Relaxed structures: P-4m2 AlInAs2(100) [zincblende (110)] on Cmcm MgTi2O5(001)

3 cells of AlInAs2(100) on 4 of MgTi2O5(001), with [011] along [100]; the film is strained by +3.6% and −4.5% in the plane and +0.3% along its normal. The learned potential PET-MAD placed the film on the substrate, for up to three pairs of terminations. DFT then relaxed up to 6 Å on each side of the interface, with the rest of the substrate held and the rest of the film rigid, and the same atoms of each slab alone.

The interface (18 Al, 36 As, 18 In, 16 Mg, 80 O and 32 Ti atoms), relaxed in r2SCAN+rVV10:
200
Lattice="-7.4632 0 0 0 -9.7051 0 0 0 57.6" pbc="T T F"
O -5.596 -7.079 7.098
O -1.865 -7.079 7.098
O -7.462 -2.227 7.098
O -3.73 -2.227 7.098
Mg -3.732 -7.682 7.223
Mg 0 -7.682 7.223
Mg -5.598 -2.83 7.223
Mg -1.866 -2.83 7.223
O -3.733 -9.27 8.314
O -0.001 -9.27 8.314
O -5.599 -4.418 8.314
O -1.867 -4.418 8.314
Ti -5.598 -6.167 8.792
Ti -1.867 -6.167 8.792
Ti -3.733 -1.315 8.792
Ti -0.001 -1.315 8.792
O -3.733 -6.632 8.949
O -0.002 -6.632 8.949
O -5.599 -1.78 8.949
O -1.867 -1.78 8.949
O -5.598 -7.927 10.125
O -1.866 -7.927 10.125
O -3.732 -3.074 10.125
O -0.001 -3.074 10.125
Ti -7.461 -8.443 10.192
Ti -3.729 -8.443 10.192
Ti -5.595 -3.59 10.192
Ti -1.863 -3.59 10.192
O -5.597 -5.306 10.636
O -1.865 -5.306 10.636
O -3.731 -0.453 10.636
O 0.001 -0.453 10.636
O -3.732 -7.589 11.997
O 0 -7.589 11.997
Mg -5.597 -6.76 11.997
Mg -1.866 -6.76 11.997
O -5.597 -2.737 11.997
O -1.866 -2.737 11.997
Mg -3.732 -1.907 11.997
Mg 0 -1.907 11.997
O -5.597 -5.309 13.356
O -1.866 -5.309 13.356
O -3.732 -0.456 13.356
O 0 -0.456 13.356
Ti -3.732 -8.412 13.822
Ti 0 -8.412 13.822
Ti -5.597 -3.56 13.822
Ti -1.866 -3.56 13.822
O -5.597 -7.897 13.866
O -1.866 -7.897 13.866
O -3.732 -3.044 13.866
O 0 -3.044 13.866
O -3.732 -6.661 15.111
O 0 -6.661 15.111
O -5.597 -1.808 15.111
O -1.866 -1.808 15.111
Ti -5.597 -6.145 15.155
Ti -1.866 -6.145 15.155
Ti -3.732 -1.293 15.155
Ti 0 -1.293 15.155
O -3.732 -9.249 15.621
O 0 -9.249 15.621
O -5.597 -4.396 15.621
O -1.866 -4.396 15.621
Mg -3.732 -7.798 16.981
Mg 0 -7.798 16.981
O -5.597 -6.968 16.981
O -1.866 -6.968 16.981
Mg -5.597 -2.945 16.981
Mg -1.866 -2.945 16.981
O -3.732 -2.116 16.981
O 0 -2.116 16.981
O -3.732 -9.249 18.341
O 0 -9.249 18.341
O -5.597 -4.396 18.341
O -1.866 -4.396 18.341
Ti -5.597 -6.145 18.807
Ti -1.866 -6.145 18.807
Ti -3.732 -1.293 18.807
Ti 0 -1.293 18.807
O -3.732 -6.661 18.851
O 0 -6.661 18.851
O -5.597 -1.808 18.851
O -1.866 -1.808 18.851
Ti -3.732 -8.412 20.14
Ti 0 -8.412 20.14
O -5.597 -7.897 20.096
O -1.866 -7.897 20.096
Ti -5.597 -3.56 20.14
Ti -1.866 -3.56 20.14
O -3.732 -3.044 20.096
O 0 -3.044 20.096
O -5.597 -5.309 20.606
O -1.866 -5.309 20.606
O -3.732 -0.456 20.606
O 0 -0.456 20.606
Mg -1.796 -6.799 21.941
O -5.591 -2.655 21.932
O -1.885 -2.733 21.921
Mg -0.07 -1.898 21.945
O -7.445 -7.653 21.974
O -3.741 -7.581 21.965
Mg -5.66 -6.737 22.012
Mg -3.664 -1.809 22.061
O -1.882 -5.419 23.311
O -7.416 -0.559 23.374
O -5.605 -5.282 23.609
Ti -5.603 -3.424 23.622
O -3.737 -0.461 23.606
Ti -3.701 -8.406 23.664
O -0.031 -3.187 23.729
O -1.822 -8.066 23.811
O -5.619 -8.045 23.831
Ti -1.891 -3.682 23.793
O -3.735 -3.159 23.756
Ti -0.006 -8.602 23.942
O -5.608 -2.038 24.899
O -1.896 -1.859 24.92
O -3.68 -6.95 24.961
O -0.025 -6.847 25.101
Ti -5.614 -6.452 25.059
Ti -1.842 -6.324 25.095
Ti -0.095 -1.631 25.152
Ti -3.787 -1.678 25.364
O -1.854 -4.443 25.523
O -7.439 -9.534 25.788
O -3.586 -2.84 26.633
O -5.357 -5.868 26.672
As -4.508 -9.367 27.196
Al -2.22 -3.81 27.288
As -7.344 -2.775 27.379
Al -6.899 -0.252 27.493
As -2.155 -6.251 27.663
Al -4.472 -6.903 27.821
In -5.768 -3.586 29.447
In -3.275 -0.473 29.432
As -0.689 -9.489 29.554
As -3.191 -3.043 29.557
In -0.739 -6.927 29.712
As -5.713 -6.188 29.77
As -4.623 -9.376 31.583
Al -2.078 -3.659 31.647
As -7.152 -2.904 31.606
Al -7.002 -0.482 31.646
Al -4.515 -6.953 31.729
As -2.19 -6.091 31.696
As -0.709 -9.467 33.731
In -0.786 -6.891 33.731
As -5.684 -6.232 33.731
In -5.762 -3.656 33.731
As -3.197 -2.997 33.731
In -3.274 -0.421 33.731
As -4.67 -9.352 35.808
Al -4.543 -6.932 35.808
As -2.182 -6.117 35.808
Al -2.055 -3.697 35.808
As -7.158 -2.882 35.808
Al -7.031 -0.462 35.808
As -0.709 -9.467 37.884
In -0.786 -6.891 37.884
As -5.684 -6.232 37.884
In -5.762 -3.656 37.884
As -3.197 -2.997 37.884
In -3.274 -0.421 37.884
As -4.67 -9.352 39.961
Al -4.543 -6.932 39.961
As -2.182 -6.117 39.961
Al -2.055 -3.697 39.961
As -7.158 -2.882 39.961
Al -7.031 -0.462 39.961
As -0.709 -9.467 42.037
In -0.786 -6.891 42.037
As -5.684 -6.232 42.037
In -5.762 -3.656 42.037
As -3.197 -2.997 42.037
In -3.274 -0.421 42.037
As -4.67 -9.352 44.114
Al -4.543 -6.932 44.113
As -2.182 -6.117 44.114
Al -2.055 -3.697 44.113
As -7.158 -2.882 44.114
Al -7.031 -0.462 44.113
As -0.677 -9.477 46.201
In -0.764 -6.888 46.161
As -5.653 -6.242 46.201
In -5.739 -3.653 46.161
As -3.165 -3.007 46.201
In -3.252 -0.418 46.161
As -4.673 -9.377 48.264
Al -4.552 -6.96 48.328
As -2.185 -6.141 48.264
Al -2.064 -3.725 48.328
As -7.16 -2.906 48.264
Al -7.039 -0.49 48.328
In -0.408 -7.14 49.853
In -5.384 -3.905 49.853
In -2.896 -0.67 49.853
As -0.532 -9.607 50.517
As -5.508 -6.372 50.517
As -3.02 -3.137 50.517

The strained slab of P-4m2 AlInAs2(100) [zincblende (110)] alone (18 Al, 36 As and 18 In atoms), relaxed in r2SCAN+rVV10:
72
Lattice="-7.4632 0 0 0 -9.7051 0 0 0 38.4" pbc="T T F"
As -4.58 -9.443 7.534
As -2.092 -6.208 7.534
As -7.068 -2.973 7.534
Al -4.219 -7.175 8.307
Al -1.731 -3.94 8.307
Al -6.707 -0.704 8.307
In -0.829 -6.879 9.777
In -5.804 -3.643 9.777
In -3.317 -0.408 9.776
As -0.746 -9.458 9.967
As -5.722 -6.222 9.967
As -3.234 -2.987 9.967
As -4.649 -9.364 11.95
Al -4.537 -6.931 12.018
As -2.162 -6.129 11.95
Al -2.049 -3.696 12.018
As -7.137 -2.894 11.95
Al -7.024 -0.461 12.018
As -0.718 -9.464 14.064
In -0.796 -6.888 14.065
As -5.694 -6.229 14.064
In -5.771 -3.653 14.065
As -3.206 -2.994 14.064
In -3.283 -0.418 14.065
As -4.679 -9.349 16.141
Al -4.552 -6.929 16.141
As -2.192 -6.114 16.141
Al -2.064 -3.694 16.141
As -7.167 -2.879 16.141
Al -7.04 -0.459 16.141
As -0.718 -9.464 18.217
In -0.796 -6.888 18.218
As -5.694 -6.229 18.217
In -5.771 -3.653 18.218
As -3.206 -2.994 18.217
In -3.283 -0.418 18.218
As -4.679 -9.349 20.294
Al -4.552 -6.929 20.294
As -2.192 -6.114 20.294
Al -2.064 -3.694 20.294
As -7.167 -2.879 20.294
Al -7.04 -0.459 20.294
As -0.718 -9.464 22.37
In -0.796 -6.888 22.37
As -5.694 -6.229 22.37
In -5.771 -3.653 22.37
As -3.206 -2.994 22.37
In -3.283 -0.418 22.37
As -4.679 -9.349 24.447
Al -4.552 -6.929 24.447
As -2.192 -6.114 24.447
Al -2.064 -3.694 24.447
As -7.167 -2.879 24.447
Al -7.04 -0.459 24.447
As -0.686 -9.474 26.534
In -0.773 -6.885 26.494
As -5.662 -6.239 26.534
In -5.749 -3.65 26.494
As -3.174 -3.004 26.534
In -3.261 -0.415 26.494
As -4.682 -9.373 28.598
As -2.194 -6.138 28.598
As -7.17 -2.903 28.598
Al -4.561 -6.957 28.661
Al -2.073 -3.721 28.661
Al -7.048 -0.486 28.661
In -0.417 -7.137 30.187
In -5.393 -3.902 30.187
In -2.905 -0.667 30.187
As -0.542 -9.604 30.851
As -5.517 -6.369 30.851
As -3.029 -3.134 30.851

The interface (18 Al, 36 As, 18 In, 16 Mg, 80 O and 32 Ti atoms), relaxed in r2SCAN+rVV10:
200
Lattice="-7.4632 0 0 0 -9.7051 0 0 0 57.6" pbc="T T F"
O -5.598 -5.278 6.878
O -1.867 -5.278 6.878
O -3.732 -0.426 6.878
O -0.001 -0.426 6.878
O -5.597 -7.934 7.357
O -1.866 -7.934 7.357
O -3.731 -3.081 7.357
O 0 -3.081 7.357
Ti -3.733 -8.485 7.527
Ti -0.002 -8.485 7.527
Ti -5.599 -3.632 7.527
Ti -1.867 -3.632 7.527
Ti -5.599 -6.224 8.54
Ti -1.867 -6.224 8.54
Ti -3.733 -1.372 8.54
Ti -0.001 -1.372 8.54
O -3.732 -6.674 8.618
O 0 -6.674 8.618
O -5.598 -1.822 8.618
O -1.866 -1.822 8.618
O -3.733 -9.278 9.166
O -0.001 -9.278 9.166
O -5.599 -4.426 9.166
O -1.867 -4.426 9.166
Mg -3.732 -7.776 10.524
Mg 0 -7.776 10.524
O -5.597 -6.962 10.472
O -1.865 -6.962 10.472
Mg -5.598 -2.924 10.524
Mg -1.866 -2.924 10.524
O -3.731 -2.109 10.472
O 0 -2.109 10.472
O -3.732 -9.249 11.848
O 0 -9.249 11.848
O -5.597 -4.396 11.848
O -1.866 -4.396 11.848
Ti -5.597 -6.145 12.314
Ti -1.866 -6.145 12.314
Ti -3.732 -1.293 12.314
Ti 0 -1.293 12.314
O -3.732 -6.661 12.358
O 0 -6.661 12.358
O -5.597 -1.808 12.358
O -1.866 -1.808 12.358
Ti -3.732 -8.412 13.647
Ti 0 -8.412 13.647
O -5.597 -7.897 13.603
O -1.866 -7.897 13.603
Ti -5.597 -3.56 13.647
Ti -1.866 -3.56 13.647
O -3.732 -3.044 13.603
O 0 -3.044 13.603
O -5.597 -5.309 14.113
O -1.866 -5.309 14.113
O -3.732 -0.456 14.113
O 0 -0.456 14.113
O -3.732 -7.589 15.473
O 0 -7.589 15.473
Mg -5.597 -6.76 15.473
Mg -1.866 -6.76 15.473
O -5.597 -2.737 15.473
O -1.866 -2.737 15.473
Mg -3.732 -1.907 15.473
Mg 0 -1.907 15.473
O -5.597 -5.309 16.832
O -1.866 -5.309 16.832
O -3.732 -0.456 16.832
O 0 -0.456 16.832
Ti -3.732 -8.412 17.298
Ti 0 -8.412 17.298
O -5.597 -7.897 17.342
O -1.866 -7.897 17.342
Ti -5.597 -3.56 17.298
Ti -1.866 -3.56 17.298
O -3.732 -3.044 17.342
O 0 -3.044 17.342
O -3.732 -6.661 18.587
O 0 -6.661 18.587
Ti -5.597 -6.145 18.631
Ti -1.866 -6.145 18.631
O -5.597 -1.808 18.587
O -1.866 -1.808 18.587
Ti -3.732 -1.293 18.631
Ti 0 -1.293 18.631
O -3.732 -9.249 19.097
O 0 -9.249 19.097
O -5.597 -4.396 19.097
O -1.866 -4.396 19.097
Mg -1.889 -2.925 20.444
Mg -7.439 -7.791 20.454
Mg -3.738 -7.791 20.457
O -5.586 -6.952 20.455
O -1.861 -6.96 20.47
Mg -5.581 -2.96 20.482
O -7.46 -2.117 20.473
O -3.744 -2.098 20.454
O -7.417 -9.264 21.835
O -3.731 -9.249 21.787
O -5.562 -4.418 21.839
O -1.897 -4.406 21.813
O -3.722 -6.661 22.345
O -7.443 -6.635 22.279
Ti -1.833 -6.208 22.302
Ti -5.59 -6.116 22.309
O -1.876 -1.78 22.304
Ti -7.461 -1.336 22.293
Ti -3.743 -1.224 22.295
O -5.606 -1.826 22.366
O -1.771 -7.873 23.513
Ti -1.897 -3.602 23.484
Ti -7.453 -8.472 23.561
O -5.655 -7.903 23.637
O -3.689 -3.071 23.604
O -0.076 -3.021 23.605
Ti -3.705 -8.308 23.676
Ti -5.615 -3.549 23.726
O -1.763 -5.281 24.11
O -0.017 -0.454 24.115
O -3.754 -0.397 24.105
O -5.687 -5.325 24.166
O -3.621 -7.328 25.151
O -5.585 -2.687 25.305
Mg -3.815 -1.896 25.309
Mg -5.57 -6.872 25.421
Mg -7.451 -1.939 25.394
Mg -1.818 -6.644 25.56
O -1.987 -2.277 25.799
O -0.061 -7.637 25.883
Al -7.216 -8.414 27.514
As -2.264 -4.851 27.601
Al -1.851 -2.423 27.581
As -4.87 -7.832 27.779
As -7.255 -1.138 27.78
Al -4.423 -5.585 28.38
As -3.242 -1.504 29.576
As -0.848 -7.884 29.714
In -3.349 -8.628 29.785
In -0.969 -5.341 29.834
In -5.819 -1.924 29.765
As -5.918 -4.513 29.91
Al -7.176 -8.575 31.817
As -4.796 -7.788 31.817
Al -2.201 -2.078 31.79
As -7.287 -1.286 31.841
Al -4.689 -5.349 31.882
As -2.345 -4.498 31.869
In -3.412 -8.52 33.914
As -0.846 -7.861 33.914
In -0.924 -5.285 33.914
As -5.822 -4.626 33.914
In -5.899 -2.05 33.914
As -3.334 -1.391 33.914
Al -7.168 -8.561 35.991
As -4.807 -7.746 35.991
Al -4.68 -5.326 35.991
As -2.32 -4.511 35.991
Al -2.192 -2.091 35.991
As -7.295 -1.276 35.991
In -3.412 -8.52 38.067
As -0.846 -7.861 38.066
In -0.924 -5.285 38.067
As -5.822 -4.626 38.066
In -5.899 -2.05 38.067
As -3.334 -1.391 38.066
Al -7.168 -8.561 40.143
As -4.807 -7.746 40.144
Al -4.68 -5.326 40.143
As -2.32 -4.511 40.144
Al -2.192 -2.091 40.143
As -7.295 -1.276 40.144
In -3.412 -8.52 42.22
As -0.846 -7.861 42.219
In -0.924 -5.285 42.22
As -5.822 -4.626 42.219
In -5.899 -2.05 42.22
As -3.334 -1.391 42.219
Al -7.168 -8.561 44.296
As -4.807 -7.746 44.297
Al -4.68 -5.326 44.296
As -2.32 -4.511 44.297
Al -2.192 -2.091 44.296
As -7.295 -1.276 44.297
In -3.389 -8.517 46.344
In -0.901 -5.282 46.344
In -5.877 -2.047 46.344
As -0.814 -7.871 46.384
As -5.79 -4.636 46.384
As -3.302 -1.401 46.384
As -4.81 -7.77 48.447
As -2.322 -4.535 48.447
As -7.298 -1.3 48.447
Al -7.177 -8.589 48.511
Al -4.689 -5.354 48.511
Al -2.201 -2.119 48.511
In -3.033 -8.769 50.036
In -0.546 -5.534 50.036
In -5.521 -2.299 50.036
As -0.67 -8.001 50.7
As -5.645 -4.766 50.7
As -3.158 -1.531 50.7

The interface (18 Al, 36 As, 18 In, 16 Mg, 80 O and 32 Ti atoms), relaxed in r2SCAN+rVV10:
200
Lattice="-7.4632 0 0 0 -9.7051 0 0 0 57.6" pbc="T T F"
O -5.598 -5.278 6.819
O -1.867 -5.278 6.819
O -3.732 -0.426 6.819
O -0.001 -0.426 6.819
O -5.597 -7.934 7.298
O -1.866 -7.934 7.298
O -3.731 -3.081 7.298
O 0 -3.081 7.298
Ti -3.733 -8.485 7.468
Ti -0.002 -8.485 7.468
Ti -5.599 -3.632 7.468
Ti -1.867 -3.632 7.468
Ti -5.599 -6.224 8.481
Ti -1.867 -6.224 8.481
Ti -3.733 -1.372 8.481
Ti -0.001 -1.372 8.481
O -3.732 -6.674 8.559
O 0 -6.674 8.559
O -5.598 -1.822 8.559
O -1.866 -1.822 8.559
O -3.733 -9.278 9.106
O -0.001 -9.278 9.106
O -5.599 -4.426 9.106
O -1.867 -4.426 9.106
O -5.597 -6.962 10.412
O -1.865 -6.962 10.412
O -3.731 -2.109 10.412
O 0 -2.109 10.412
Mg -3.732 -7.776 10.464
Mg 0 -7.776 10.464
Mg -5.598 -2.924 10.464
Mg -1.866 -2.924 10.464
O -3.732 -9.249 11.789
O 0 -9.249 11.789
O -5.597 -4.396 11.789
O -1.866 -4.396 11.789
O -3.732 -6.661 12.298
O 0 -6.661 12.298
Ti -5.597 -6.145 12.255
Ti -1.866 -6.145 12.255
O -5.597 -1.808 12.298
O -1.866 -1.808 12.298
Ti -3.732 -1.293 12.255
Ti 0 -1.293 12.255
O -5.597 -7.897 13.543
O -1.866 -7.897 13.543
O -3.732 -3.044 13.543
O 0 -3.044 13.543
Ti -3.732 -8.412 13.587
Ti 0 -8.412 13.587
Ti -5.597 -3.56 13.587
Ti -1.866 -3.56 13.587
O -5.597 -5.309 14.053
O -1.866 -5.309 14.053
O -3.732 -0.456 14.053
O 0 -0.456 14.053
O -3.732 -7.589 15.413
O 0 -7.589 15.413
Mg -5.597 -6.76 15.413
Mg -1.866 -6.76 15.413
O -5.597 -2.737 15.413
O -1.866 -2.737 15.413
Mg -3.732 -1.907 15.413
Mg 0 -1.907 15.413
O -5.597 -5.309 16.773
O -1.866 -5.309 16.773
O -3.732 -0.456 16.773
O 0 -0.456 16.773
Ti -3.732 -8.412 17.239
Ti 0 -8.412 17.239
Ti -5.597 -3.56 17.239
Ti -1.866 -3.56 17.239
O -5.597 -7.897 17.283
O -1.866 -7.897 17.283
O -3.732 -3.044 17.283
O 0 -3.044 17.283
O -3.732 -6.661 18.528
O 0 -6.661 18.528
O -5.597 -1.808 18.528
O -1.866 -1.808 18.528
Ti -5.597 -6.145 18.572
Ti -1.866 -6.145 18.572
Ti -3.732 -1.293 18.572
Ti 0 -1.293 18.572
O -3.732 -9.249 19.038
O 0 -9.249 19.038
O -5.597 -4.396 19.038
O -1.866 -4.396 19.038
Mg -7.459 -7.804 20.411
Mg -3.73 -7.789 20.397
O -5.595 -6.97 20.395
O -1.863 -6.952 20.404
Mg -5.587 -2.959 20.417
Mg -1.879 -2.949 20.409
O -3.734 -2.106 20.393
O -0.001 -2.118 20.409
O -3.716 -9.25 21.725
O -0.002 -9.273 21.792
O -5.582 -4.432 21.758
O -1.877 -4.394 21.784
O -7.459 -6.64 22.241
Ti -5.604 -6.142 22.219
Ti -1.844 -6.138 22.219
Ti 0 -1.333 22.219
Ti -3.736 -1.247 22.2
O -3.723 -6.654 22.276
O -5.601 -1.805 22.274
O -1.871 -1.783 22.269
O -3.721 -3.079 23.444
O -5.644 -7.936 23.501
O -1.798 -7.883 23.485
O -0.029 -3.053 23.489
Ti -0.004 -8.48 23.554
Ti -3.704 -8.33 23.582
Ti -5.603 -3.579 23.612
Ti -1.888 -3.55 23.579
O -3.734 -0.399 24.044
O -5.672 -5.339 24.091
O -1.794 -5.273 24.077
O -0.002 -0.476 24.092
O -3.686 -7.354 25.116
O -5.555 -2.716 25.23
Mg -3.793 -1.945 25.151
Mg -5.609 -6.921 25.26
Mg -1.826 -6.767 25.329
Mg -7.42 -2.035 25.281
O -1.944 -2.569 25.406
O -0.027 -7.661 25.586
In -7.318 -8.625 27.595
As -4.745 -8.295 27.645
As -2.123 -5.196 27.63
In -1.995 -2.653 27.713
As -7.195 -1.508 27.788
In -4.53 -5.817 28.249
As -3.699 -1.626 29.557
Al -3.679 -8.889 29.746
As -1.315 -8.059 29.716
Al -1.164 -5.661 29.813
As -6.291 -4.732 29.763
Al -6.082 -2.293 29.765
In -2.37 -2.303 31.748
In -7.341 -8.826 31.779
As -4.775 -8.173 31.833
In -4.839 -5.579 31.825
As -2.286 -4.888 31.85
As -7.248 -1.694 31.843
Al -3.613 -8.862 33.888
As -1.252 -8.047 33.888
Al -1.125 -5.627 33.888
As -6.228 -4.812 33.888
Al -6.1 -2.392 33.888
As -3.74 -1.577 33.888
In -7.319 -8.82 35.964
As -4.754 -8.162 35.964
In -4.832 -5.585 35.964
As -2.267 -4.926 35.964
In -2.344 -2.35 35.964
As -7.242 -1.691 35.964
Al -3.613 -8.862 38.041
As -1.252 -8.047 38.041
Al -1.125 -5.627 38.041
As -6.228 -4.812 38.041
Al -6.1 -2.392 38.041
As -3.74 -1.577 38.041
In -7.319 -8.82 40.117
As -4.754 -8.162 40.117
In -4.832 -5.585 40.117
As -2.267 -4.926 40.117
In -2.344 -2.35 40.117
As -7.242 -1.691 40.117
Al -3.613 -8.862 42.193
As -1.252 -8.047 42.194
Al -1.125 -5.627 42.193
As -6.228 -4.812 42.194
Al -6.1 -2.392 42.193
As -3.74 -1.577 42.194
In -7.319 -8.82 44.27
As -4.754 -8.162 44.27
In -4.832 -5.585 44.27
As -2.267 -4.926 44.27
In -2.344 -2.35 44.27
As -7.242 -1.691 44.27
Al -3.593 -8.867 46.317
Al -1.105 -5.632 46.317
Al -6.081 -2.397 46.317
As -1.227 -8.058 46.375
As -6.202 -4.823 46.375
As -3.715 -1.588 46.375
As -4.777 -8.158 48.363
As -2.29 -4.923 48.363
As -7.265 -1.688 48.363
In -7.352 -8.813 48.549
In -4.864 -5.578 48.549
In -2.377 -2.343 48.549
Al -3.287 -9.109 50.03
Al -0.8 -5.874 50.03
Al -5.775 -2.639 50.03
As -1.16 -8.145 50.786
As -6.135 -4.91 50.786
As -3.648 -1.675 50.786

The strained slab of P-4m2 AlInAs2(100) [zincblende (110)] alone (18 Al, 36 As and 18 In atoms), relaxed in r2SCAN+rVV10:
72
Lattice="-7.4632 0 0 0 -9.7051 0 0 0 38.4" pbc="T T F"
As -4.582 -8.287 7.548
As -2.094 -5.052 7.548
As -7.07 -1.816 7.548
In -6.953 -9.053 8.199
In -4.465 -5.818 8.199
In -1.977 -2.583 8.199
Al -3.63 -8.867 9.74
Al -1.142 -5.632 9.74
Al -6.118 -2.397 9.74
As -1.258 -8.059 9.803
As -6.233 -4.824 9.803
As -3.745 -1.589 9.803
In -7.301 -8.816 11.896
As -4.729 -8.169 11.867
In -4.813 -5.582 11.896
As -2.241 -4.934 11.867
In -2.325 -2.346 11.896
As -7.216 -1.699 11.867
Al -3.609 -8.859 13.954
As -1.248 -8.044 13.954
Al -1.121 -5.624 13.954
As -6.224 -4.809 13.954
Al -6.097 -2.389 13.954
As -3.736 -1.574 13.954
In -7.316 -8.818 16.03
As -4.751 -8.159 16.03
In -4.828 -5.583 16.03
As -2.263 -4.924 16.03
In -2.34 -2.348 16.03
As -7.238 -1.689 16.03
Al -3.609 -8.859 18.107
As -1.248 -8.044 18.107
Al -1.121 -5.624 18.107
As -6.224 -4.809 18.107
Al -6.097 -2.389 18.107
As -3.736 -1.574 18.107
In -7.316 -8.818 20.183
As -4.751 -8.159 20.183
In -4.828 -5.583 20.183
As -2.263 -4.924 20.183
In -2.34 -2.348 20.183
As -7.238 -1.689 20.183
Al -3.609 -8.859 22.259
As -1.248 -8.044 22.26
Al -1.121 -5.624 22.259
As -6.224 -4.809 22.26
Al -6.097 -2.389 22.259
As -3.736 -1.574 22.26
In -7.316 -8.818 24.336
As -4.751 -8.159 24.335
In -4.828 -5.583 24.336
As -2.263 -4.924 24.335
In -2.34 -2.348 24.336
As -7.238 -1.689 24.335
Al -3.589 -8.864 26.383
As -1.223 -8.056 26.441
Al -1.102 -5.629 26.383
As -6.199 -4.821 26.441
Al -6.077 -2.394 26.383
As -3.711 -1.586 26.441
As -4.774 -8.155 28.429
As -2.286 -4.92 28.429
As -7.262 -1.685 28.429
In -7.348 -8.811 28.615
In -4.861 -5.576 28.615
In -2.373 -2.341 28.615
Al -3.284 -9.107 30.096
Al -0.796 -5.872 30.096
Al -5.771 -2.637 30.096
As -1.156 -8.143 30.852
As -6.132 -4.907 30.852
As -3.644 -1.672 30.852
